Relaxed crystal structures

YPO4 (I-42m), relaxed in r2SCAN:
{"group": "I-42m", "cell": {"a": 4.864, "c": 6.01}, "sites": [["Y", "2b", 0, 0, 0.5], ["P", "2a", 0, 0, 0], ["O", "8i", 0.1809, 0.1809, 0.1503]]}
